Relaxed point defects in ReIrRu2 (Cmcm)

Each is one defect in a periodic cell, named by the atoms that it adds and removes. Nearby atoms may have rearranged, and its site needn't be the most stable one. Unless it was free, the lattice is the bulk crystal's, which may come from another functional.

One Re vacancy (Ir12Re11Ru24), relaxed in r2SCAN:
47
Lattice="0 9.4151 0 -8.1927 -4.7075 0 -2.7309 4.7075 8.637" pbc="T T T"
Ir -5.456 -1.559 1.078
Ru -6.832 0.778 1.083
Ru -4.086 0.778 1.08
Ru -1.367 0.792 1.077
Ir -8.193 3.144 1.08
Ir -2.736 3.149 1.081
Re -5.467 3.158 1.077
Ru -6.826 5.5 1.083
Ru -4.107 5.486 1.08
Ru -1.361 5.486 1.077
Re -2.726 7.866 1.082
Re -8.196 1.531 3.221
Ir -5.451 1.573 3.249
Re -2.711 1.554 3.216
Ru -6.815 3.926 3.243
Ru -4.117 3.938 3.242
Ru -1.327 3.921 3.247
Re -5.48 6.269 3.218
Ir -2.742 6.281 3.242
Ru -1.378 8.634 3.242
Ru -4.076 8.651 3.242
Ru -6.864 -0.785 3.251
Ir -8.192 6.281 3.272
Ru -9.547 0.769 5.384
Ru -6.846 0.778 5.391
Ir -8.194 3.13 5.4
Ir -2.73 3.13 5.397
Re -5.462 3.157 5.398
Ru -9.569 5.477 5.412
Ru -6.806 5.484 5.404
Ru -4.117 5.484 5.392
Ir -5.462 7.847 5.398
Re -8.192 7.862 5.376
Re -2.731 7.862 5.42
Ru -4.078 10.193 5.406
Ru -9.597 3.921 7.549
Ir -2.731 6.281 7.524
Ru -4.059 8.63 7.545
Ir -5.473 10.989 7.547
Re -8.213 1.554 7.58
Ru -6.806 3.938 7.555
Ru -4.109 3.926 7.553
Ir -8.182 6.281 7.554
Re -5.444 6.269 7.578
Ru -9.546 8.634 7.555
Ru -6.847 8.651 7.554
Re -2.727 10.947 7.576

One Ru vacancy (Ir12Re12Ru23), relaxed in r2SCAN:
47
Lattice="0 9.4151 0 -8.1927 -4.7075 0 -2.7309 4.7075 8.637" pbc="T T T"
Re -8.172 -1.586 1.074
Ir -5.472 -1.576 1.078
Ru -6.85 0.773 1.079
Ru -4.079 0.781 1.076
Ru -1.371 0.777 1.08
Ir -8.199 3.126 1.079
Ir -2.735 3.128 1.079
Re -5.481 3.194 1.082
Ru -4.123 5.473 1.08
Ru -1.356 5.473 1.083
Re -2.735 7.864 1.08
Ru -6.844 -0.785 3.235
Re -8.19 1.544 3.235
Re -2.731 1.547 3.236
Ir -5.464 1.575 3.242
Ru -4.113 3.936 3.246
Ru -1.347 3.929 3.239
Ru -6.8 3.968 3.227
Re -5.497 6.23 3.221
Ir -8.171 6.277 3.246
Ir -2.724 6.288 3.234
Ru -4.076 8.642 3.237
Ru -1.365 8.648 3.226
Ru -9.544 0.78 5.399
Ru -6.849 0.778 5.404
Ir -8.191 3.133 5.41
Ir -2.732 3.138 5.39
Re -5.469 3.166 5.395
Ru -9.574 5.482 5.41
Ru -6.813 5.487 5.397
Ru -4.12 5.487 5.378
Ir -5.463 7.838 5.392
Re -8.202 7.867 5.404
Re -2.732 7.866 5.394
Ru -4.085 10.192 5.397
Ir -2.711 6.277 7.546
Re -8.226 1.522 7.572
Ru -9.571 3.922 7.553
Ru -6.804 3.932 7.56
Ru -4.098 3.941 7.571
Ir -8.192 6.285 7.564
Re -5.461 6.255 7.558
Ru -6.844 8.644 7.553
Ru -4.082 8.638 7.553
Ru -9.532 8.676 7.571
Ir -5.456 10.993 7.554
Re -2.731 10.961 7.562

One Ir vacancy (Ir11Re12Ru24), relaxed in r2SCAN:
47
Lattice="0 9.4151 0 -8.1927 -4.7075 0 -2.7309 4.7075 8.637" pbc="T T T"
Ir -5.457 -1.571 1.077
Re -8.193 -1.538 1.08
Ru -6.836 0.801 1.079
Ru -4.08 0.786 1.079
Ru -1.375 0.781 1.079
Ir -2.736 3.137 1.082
Re -5.498 3.16 1.076
Ru -6.817 5.489 1.08
Ru -4.112 5.493 1.08
Ru -1.356 5.508 1.081
Re -2.694 7.867 1.083
Ru -6.839 -0.784 3.239
Re -2.734 1.55 3.233
Re -8.192 1.592 3.221
Ir -5.469 1.576 3.241
Ru -6.849 3.902 3.231
Ru -4.111 3.928 3.237
Ru -1.351 3.922 3.233
Ir -8.193 6.263 3.227
Re -5.46 6.26 3.235
Ir -2.724 6.281 3.248
Ru -4.083 8.637 3.244
Ru -1.343 8.609 3.231
Ru -9.54 0.777 5.391
Ru -6.847 0.782 5.396
Ir -8.193 3.131 5.404
Ir -2.73 3.131 5.392
Re -5.462 3.163 5.398
Ru -9.577 5.485 5.405
Ru -6.814 5.483 5.403
Ru -4.11 5.483 5.393
Ir -5.462 7.843 5.398
Re -8.198 7.867 5.397
Re -2.725 7.867 5.399
Ru -4.077 10.197 5.4
Ir -8.2 6.281 7.548
Re -8.19 1.55 7.563
Ru -9.572 3.922 7.564
Ru -6.812 3.928 7.559
Ru -4.074 3.902 7.565
Re -5.463 6.26 7.561
Ir -2.731 6.263 7.569
Ru -9.58 8.609 7.565
Ru -6.841 8.637 7.552
Ru -4.084 8.632 7.558
Ir -5.455 10.991 7.555
Re -2.732 11.007 7.575
